Relaxed structures: Cmcm YGe(010) on P42/mnm TiO2(100)

5 cells of YGe(010) on 6 of TiO2(100), with [10-2] along [001]; the film is strained by +1.6% and −5.0% in the plane and +1.0% along its normal. The learned potential PET-MAD placed the film on the substrate, for up to three pairs of terminations. DFT then relaxed up to 6 Å on each side of the interface, with the rest of the substrate held and the rest of the film rigid, and the same atoms of each slab alone.

The interface (30 Ge, 96 O, 48 Ti and 30 Y atoms), relaxed in r2SCAN+rVV10:
204
Lattice="8.8722 0 0 0 9.175 0 0 0 48" pbc="T T F"
O 2.956 1.715 7.081
O 5.913 1.715 7.081
O 8.87 1.715 7.081
O 2.956 6.302 7.081
O 5.913 6.302 7.081
O 8.87 6.302 7.081
Ti 1.475 2.211 8.056
Ti 4.433 2.211 8.056
Ti 7.39 2.211 8.056
Ti 1.475 6.798 8.056
Ti 4.433 6.798 8.056
Ti 7.39 6.798 8.056
O 0.003 3.413 8.838
O 2.96 3.413 8.838
O 5.918 3.413 8.838
O 0.003 8 8.838
O 2.96 8 8.838
O 5.918 8 8.838
O 1.48 1.005 9.424
O 4.437 1.005 9.424
O 7.394 1.005 9.424
O 1.48 5.592 9.424
O 4.437 5.592 9.424
O 7.394 5.592 9.424
Ti 2.948 4.555 10.297
Ti 5.905 4.555 10.297
Ti 8.863 4.555 10.297
Ti 2.948 9.142 10.297
Ti 5.905 9.142 10.297
Ti 8.863 9.142 10.297
O 1.478 3.74 11.192
O 4.436 3.74 11.192
O 7.393 3.74 11.192
O 1.478 8.327 11.192
O 4.436 8.327 11.192
O 7.393 8.327 11.192
O 0.001 1.45 11.706
O 2.958 1.45 11.706
O 5.915 1.45 11.706
O 0.001 6.037 11.706
O 2.958 6.037 11.706
O 5.915 6.037 11.706
Ti 1.479 2.294 12.611
Ti 4.436 2.294 12.611
Ti 7.394 2.294 12.611
Ti 1.479 6.881 12.611
Ti 4.436 6.881 12.611
Ti 7.394 6.881 12.611
O 0 3.192 13.509
O 2.957 3.192 13.509
O 5.915 3.192 13.509
O 0 7.779 13.509
O 2.957 7.779 13.509
O 5.915 7.779 13.509
O 1.479 0.898 14.007
O 4.436 0.898 14.007
O 7.394 0.898 14.007
O 1.479 5.485 14.007
O 4.436 5.485 14.007
O 7.394 5.485 14.007
Ti 0 0 14.905
Ti 2.957 0 14.905
Ti 5.915 0 14.905
Ti 0 4.588 14.905
Ti 2.957 4.588 14.905
Ti 5.915 4.588 14.905
O 1.479 3.689 15.803
O 4.436 3.689 15.803
O 7.394 3.689 15.803
O 1.479 8.277 15.803
O 4.436 8.277 15.803
O 7.394 8.277 15.803
O 0 1.396 16.3
O 2.957 1.396 16.3
O 5.915 1.396 16.3
O 0 5.983 16.3
O 2.957 5.983 16.3
O 5.915 5.983 16.3
Ti 1.479 2.294 17.198
Ti 4.436 2.294 17.198
Ti 7.394 2.294 17.198
Ti 1.479 6.881 17.198
Ti 4.436 6.881 17.198
Ti 7.394 6.881 17.198
O 0 3.192 18.096
O 2.957 3.192 18.096
O 5.915 3.192 18.096
O 0 7.779 18.096
O 2.957 7.779 18.096
O 5.915 7.779 18.096
O 1.479 0.898 18.594
O 4.436 0.898 18.594
O 7.394 0.898 18.594
O 1.479 5.485 18.594
O 4.436 5.485 18.594
O 7.394 5.485 18.594
Ti 0 0 19.492
Ti 2.957 0 19.492
Ti 5.915 0 19.492
Ti 0 4.588 19.492
Ti 2.957 4.588 19.492
Ti 5.915 4.588 19.492
O 1.498 3.676 20.437
O 4.438 3.65 20.449
O 7.376 3.699 20.412
O 1.48 8.27 20.436
O 4.43 8.264 20.43
O 7.395 8.266 20.399
O 0.038 1.4 20.901
O 0.044 5.939 20.931
O 5.865 5.953 20.916
O 2.95 1.335 21.015
O 5.889 1.334 20.994
O 2.965 5.928 20.977
Ti 7.389 6.807 21.646
Ti 7.425 2.318 21.673
Ti 1.475 2.343 21.782
Ti 4.411 2.308 21.769
Ti 1.531 6.915 21.791
Ti 4.396 6.908 21.802
O 8.833 3.293 22.728
O 5.947 7.829 22.716
O 8.81 7.792 22.685
O 5.929 3.166 22.816
O 2.998 7.84 22.825
O 2.975 3.229 22.852
O 7.508 1.032 23.152
O 7.337 5.575 23.17
O 1.375 1.075 23.422
O 1.528 5.647 23.367
O 4.46 5.624 23.422
O 4.431 0.974 23.482
Ti 6.057 0.121 23.717
Ti 0.009 4.66 23.911
Ti 5.914 4.535 23.978
Ti 8.869 9.017 23.982
Ti 2.793 0.06 24.069
Ti 2.96 4.5 24.139
O 1.292 8.206 25.037
O 1.359 3.903 25.141
O 7.261 8.784 25.124
O 7.425 4.465 25.347
O 4.532 3.961 25.363
O 3.362 0.33 25.82
Y 3.862 2.19 26.848
Y 0.224 3.868 27.002
Y 5.772 5.389 27.05
Y 2.181 7.801 26.979
Y 7.451 0.057 27.222
Ge 1.158 1.208 27.95
Ge 2.917 4.914 27.914
Ge 4.92 8.24 27.949
Ge 6.549 2.767 27.993
Ge 8.377 6.565 27.969
Ge 3.015 0.162 29.632
Ge 4.784 3.815 29.643
Ge 8.333 1.966 29.687
Ge 1.243 5.674 29.655
Ge 6.583 7.452 29.685
Y 2.134 2.925 30.241
Y 5.638 1.044 30.273
Y 7.454 4.714 30.289
Y 3.907 6.568 30.283
Y 0.377 8.409 30.292
Y 3.02 0.144 32.647
Y 8.343 1.98 32.647
Y 4.794 3.814 32.647
Y 1.245 5.649 32.647
Y 6.569 7.484 32.647
Ge 5.681 1.061 33.254
Ge 2.132 2.896 33.254
Ge 7.455 4.731 33.254
Ge 3.906 6.566 33.254
Ge 0.358 8.401 33.254
Ge 7.456 0.147 35.052
Ge 3.907 1.982 35.052
Ge 0.358 3.817 35.052
Ge 5.681 5.652 35.052
Ge 2.132 7.487 35.052
Y 1.245 1.064 35.657
Y 6.568 2.899 35.657
Y 3.019 4.734 35.657
Y 8.343 6.569 35.657
Y 4.794 8.404 35.657
Y 7.454 0.146 38.035
Y 3.906 1.982 38.035
Y 0.357 3.817 38.035
Y 5.68 5.652 38.035
Y 2.131 7.487 38.035
Ge 1.241 1.065 38.633
Ge 6.564 2.9 38.633
Ge 3.015 4.735 38.633
Ge 8.339 6.57 38.633
Ge 4.79 8.405 38.633
Ge 3.018 0.15 40.491
Ge 8.341 1.986 40.491
Ge 4.793 3.821 40.491
Ge 1.244 5.655 40.491
Ge 6.567 7.49 40.491
Y 5.678 1.069 40.975
Y 2.13 2.904 40.975
Y 7.453 4.739 40.975
Y 3.904 6.574 40.975
Y 0.355 8.409 40.975

The strained slab of Cmcm YGe(010) alone (30 Ge and 30 Y atoms), relaxed in r2SCAN+rVV10:
60
Lattice="8.8722 0 0 0 9.175 0 0 0 26.88" pbc="T T F"
Y 7.456 0.149 6.622
Y 3.908 1.984 6.622
Y 0.359 3.819 6.622
Y 5.682 5.654 6.622
Y 2.133 7.489 6.622
Ge 1.246 1.066 7.073
Ge 6.569 2.901 7.073
Ge 3.02 4.736 7.073
Ge 8.343 6.571 7.073
Ge 4.795 8.406 7.073
Ge 3.021 0.148 8.987
Ge 8.344 1.983 8.987
Ge 4.795 3.818 8.987
Ge 1.246 5.653 8.987
Ge 6.569 7.488 8.987
Y 5.682 1.066 9.537
Y 2.133 2.901 9.537
Y 7.456 4.736 9.537
Y 3.908 6.571 9.537
Y 0.359 8.406 9.537
Y 3.021 0.147 11.934
Y 8.344 1.982 11.934
Y 4.795 3.817 11.934
Y 1.246 5.652 11.934
Y 6.569 7.487 11.934
Ge 5.682 1.064 12.541
Ge 2.133 2.899 12.541
Ge 7.456 4.734 12.541
Ge 3.908 6.569 12.541
Ge 0.359 8.404 12.541
Ge 7.457 0.15 14.339
Ge 3.908 1.985 14.339
Ge 0.359 3.82 14.339
Ge 5.682 5.655 14.339
Ge 2.133 7.49 14.339
Y 1.246 1.066 14.944
Y 6.569 2.901 14.944
Y 3.02 4.736 14.944
Y 8.344 6.571 14.944
Y 4.795 8.406 14.944
Y 7.455 0.149 17.323
Y 3.907 1.984 17.323
Y 0.358 3.819 17.323
Y 5.681 5.654 17.323
Y 2.132 7.489 17.323
Ge 1.242 1.068 17.92
Ge 6.565 2.903 17.92
Ge 3.017 4.738 17.92
Ge 8.34 6.573 17.92
Ge 4.791 8.408 17.92
Ge 3.019 0.153 19.779
Ge 8.342 1.988 19.779
Ge 4.793 3.823 19.779
Ge 1.245 5.658 19.779
Ge 6.568 7.493 19.779
Y 5.679 1.071 20.262
Y 2.131 2.906 20.262
Y 7.454 4.741 20.262
Y 3.905 6.576 20.262
Y 0.356 8.411 20.262

The interface (30 Ge, 96 O, 48 Ti and 30 Y atoms), relaxed in r2SCAN+rVV10:
204
Lattice="8.8722 0 0 0 9.175 0 0 0 48" pbc="T T F"
O 2.956 1.715 6.937
O 5.913 1.715 6.937
O 8.87 1.715 6.937
O 2.956 6.302 6.937
O 5.913 6.302 6.937
O 8.87 6.302 6.937
Ti 1.475 2.211 7.912
Ti 4.433 2.211 7.912
Ti 7.39 2.211 7.912
Ti 1.475 6.798 7.912
Ti 4.433 6.798 7.912
Ti 7.39 6.798 7.912
O 0.003 3.413 8.694
O 2.96 3.413 8.694
O 5.918 3.413 8.694
O 0.003 8 8.694
O 2.96 8 8.694
O 5.918 8 8.694
O 1.48 1.005 9.281
O 4.437 1.005 9.281
O 7.394 1.005 9.281
O 1.48 5.592 9.281
O 4.437 5.592 9.281
O 7.394 5.592 9.281
Ti 2.948 4.555 10.154
Ti 5.905 4.555 10.154
Ti 8.863 4.555 10.154
Ti 2.948 9.142 10.154
Ti 5.905 9.142 10.154
Ti 8.863 9.142 10.154
O 1.478 3.74 11.049
O 4.436 3.74 11.049
O 7.393 3.74 11.049
O 1.478 8.327 11.049
O 4.436 8.327 11.049
O 7.393 8.327 11.049
O 0.001 1.45 11.563
O 2.958 1.45 11.563
O 5.915 1.45 11.563
O 0.001 6.037 11.563
O 2.958 6.037 11.563
O 5.915 6.037 11.563
Ti 1.479 2.294 12.467
Ti 4.436 2.294 12.467
Ti 7.394 2.294 12.467
Ti 1.479 6.881 12.467
Ti 4.436 6.881 12.467
Ti 7.394 6.881 12.467
O 0 3.192 13.366
O 2.957 3.192 13.366
O 5.915 3.192 13.366
O 0 7.779 13.366
O 2.957 7.779 13.366
O 5.915 7.779 13.366
O 1.479 0.898 13.863
O 4.436 0.898 13.863
O 7.394 0.898 13.863
O 1.479 5.485 13.863
O 4.436 5.485 13.863
O 7.394 5.485 13.863
Ti 0 0 14.761
Ti 2.957 0 14.761
Ti 5.915 0 14.761
Ti 0 4.588 14.761
Ti 2.957 4.588 14.761
Ti 5.915 4.588 14.761
O 1.479 3.689 15.659
O 4.436 3.689 15.659
O 7.394 3.689 15.659
O 1.479 8.277 15.659
O 4.436 8.277 15.659
O 7.394 8.277 15.659
O 0 1.396 16.157
O 2.957 1.396 16.157
O 5.915 1.396 16.157
O 0 5.983 16.157
O 2.957 5.983 16.157
O 5.915 5.983 16.157
Ti 1.479 2.294 17.055
Ti 4.436 2.294 17.055
Ti 7.394 2.294 17.055
Ti 1.479 6.881 17.055
Ti 4.436 6.881 17.055
Ti 7.394 6.881 17.055
O 0 3.192 17.953
O 2.957 3.192 17.953
O 5.915 3.192 17.953
O 0 7.779 17.953
O 2.957 7.779 17.953
O 5.915 7.779 17.953
O 1.479 0.898 18.451
O 4.436 0.898 18.451
O 7.394 0.898 18.451
O 1.479 5.485 18.451
O 4.436 5.485 18.451
O 7.394 5.485 18.451
Ti 0 0 19.349
Ti 2.957 0 19.349
Ti 5.915 0 19.349
Ti 0 4.588 19.349
Ti 2.957 4.588 19.349
Ti 5.915 4.588 19.349
O 1.479 3.681 20.234
O 7.388 3.676 20.219
O 4.437 3.703 20.257
O 7.403 8.237 20.307
O 1.462 8.267 20.267
O 4.464 8.253 20.282
O 5.892 1.393 20.742
O 0.008 1.357 20.758
O 2.951 1.371 20.785
O 2.98 5.996 20.771
O 5.919 5.937 20.872
O 0.007 5.838 21.05
Ti 7.377 2.231 21.506
Ti 1.512 2.335 21.617
Ti 4.432 6.874 21.645
Ti 1.53 6.952 21.638
Ti 4.361 2.385 21.655
Ti 7.368 6.928 21.687
O 8.841 3.255 22.422
O 2.884 3.242 22.524
O 5.949 3.219 22.537
O 3.032 7.933 22.528
O 5.912 7.828 22.703
O 8.846 7.785 22.742
O 4.473 1.025 23.03
O 7.467 1.013 23.057
O 1.727 5.727 23.125
O 1.447 1.041 23.211
Ti 0.115 4.834 23.291
O 7.28 5.533 23.285
O 4.377 5.595 23.4
Ti 2.934 0.068 23.793
Ti 5.994 0.14 23.769
Ti 5.727 4.444 23.896
Ti 0.073 9.101 24.059
Ti 2.865 4.589 24.312
O 4.263 3.374 24.706
O 0.941 4.091 24.75
O 1.687 8.275 24.8
O 7.309 8.866 25.069
O 4.425 0.093 25.218
O 6.557 4.45 25.608
Y 3.912 2.267 26.618
Ge 1.21 1.39 26.877
Y 0.401 4.125 26.859
Ge 3.052 5.127 26.856
Y 2.041 7.816 26.924
Ge 6.591 3.047 26.969
Ge 4.766 8.611 26.998
Y 7.526 0.332 27.159
Y 5.796 5.862 27.179
Ge 8.409 6.771 27.2
Y 1.266 1.45 29.715
Y 3.001 5.124 29.693
Y 4.782 8.846 29.736
Y 6.569 3.331 29.791
Y 8.355 6.955 29.884
Ge 7.454 0.57 30.38
Ge 3.9 2.4 30.419
Ge 0.394 4.185 30.428
Ge 5.65 6.07 30.376
Ge 2.153 7.88 30.445
Ge 5.682 1.46 32.202
Ge 2.133 3.295 32.202
Ge 7.457 5.13 32.202
Ge 3.908 6.965 32.202
Ge 0.359 8.8 32.202
Y 3.02 0.541 32.807
Y 8.344 2.376 32.807
Y 4.795 4.211 32.807
Y 1.246 6.046 32.807
Y 6.569 7.881 32.807
Y 5.682 1.457 35.192
Y 2.133 3.292 35.192
Y 7.457 5.127 35.192
Y 3.908 6.962 35.192
Y 0.359 8.797 35.192
Ge 3.02 0.539 35.8
Ge 8.344 2.374 35.8
Ge 4.795 4.209 35.8
Ge 1.246 6.044 35.8
Ge 6.569 7.879 35.8
Ge 1.244 1.461 37.557
Ge 6.567 3.296 37.557
Ge 3.018 5.131 37.557
Ge 8.342 6.966 37.557
Ge 4.793 8.801 37.557
Y 7.455 0.541 38.224
Y 3.906 2.377 38.224
Y 0.357 4.212 38.224
Y 5.68 6.046 38.224
Y 2.131 7.881 38.224
Y 1.241 1.462 40.842
Y 6.564 3.297 40.842
Y 3.015 5.132 40.842
Y 8.339 6.967 40.842
Y 4.79 8.802 40.842
Ge 7.452 0.546 41.047
Ge 3.903 2.381 41.047
Ge 0.354 4.216 41.047
Ge 5.678 6.051 41.047
Ge 2.129 7.886 41.047

The strained slab of Cmcm YGe(010) alone (30 Ge and 30 Y atoms), relaxed in r2SCAN+rVV10:
60
Lattice="8.8722 0 0 0 9.175 0 0 0 28" pbc="T T F"
Ge 1.262 1.509 6.914
Ge 6.586 3.344 6.914
Ge 3.037 5.179 6.914
Ge 8.36 7.014 6.914
Ge 4.811 8.849 6.914
Y 7.473 0.591 7.139
Y 3.924 2.426 7.139
Y 0.375 4.261 7.139
Y 5.698 6.096 7.139
Y 2.149 7.931 7.139
Y 1.264 1.506 9.759
Y 6.587 3.341 9.759
Y 3.038 5.176 9.759
Y 8.362 7.011 9.759
Y 4.813 8.846 9.759
Ge 7.474 0.589 10.428
Ge 3.925 2.424 10.428
Ge 0.377 4.259 10.428
Ge 5.7 6.094 10.428
Ge 2.151 7.929 10.428
Ge 5.701 1.507 12.201
Ge 2.152 3.342 12.201
Ge 7.475 5.177 12.201
Ge 3.926 7.012 12.201
Ge 0.377 8.847 12.201
Y 3.039 0.588 12.807
Y 8.362 2.423 12.807
Y 4.813 4.258 12.807
Y 1.264 6.093 12.807
Y 6.588 7.928 12.807
Y 5.7 1.504 15.192
Y 2.152 3.339 15.192
Y 7.475 5.174 15.192
Y 3.926 7.009 15.192
Y 0.377 8.844 15.192
Ge 3.038 0.586 15.799
Ge 8.362 2.421 15.799
Ge 4.813 4.256 15.799
Ge 1.264 6.091 15.799
Ge 6.587 7.926 15.799
Ge 1.262 1.508 17.556
Ge 6.586 3.343 17.556
Ge 3.037 5.178 17.556
Ge 8.36 7.013 17.556
Ge 4.811 8.848 17.556
Y 7.473 0.588 18.223
Y 3.924 2.423 18.223
Y 0.375 4.258 18.223
Y 5.699 6.093 18.223
Y 2.15 7.928 18.223
Y 1.259 1.509 20.842
Y 6.583 3.344 20.842
Y 3.034 5.179 20.842
Y 8.357 7.014 20.842
Y 4.808 8.849 20.842
Ge 7.47 0.593 21.047
Ge 3.922 2.428 21.047
Ge 0.373 4.263 21.047
Ge 5.696 6.098 21.047
Ge 2.147 7.933 21.047
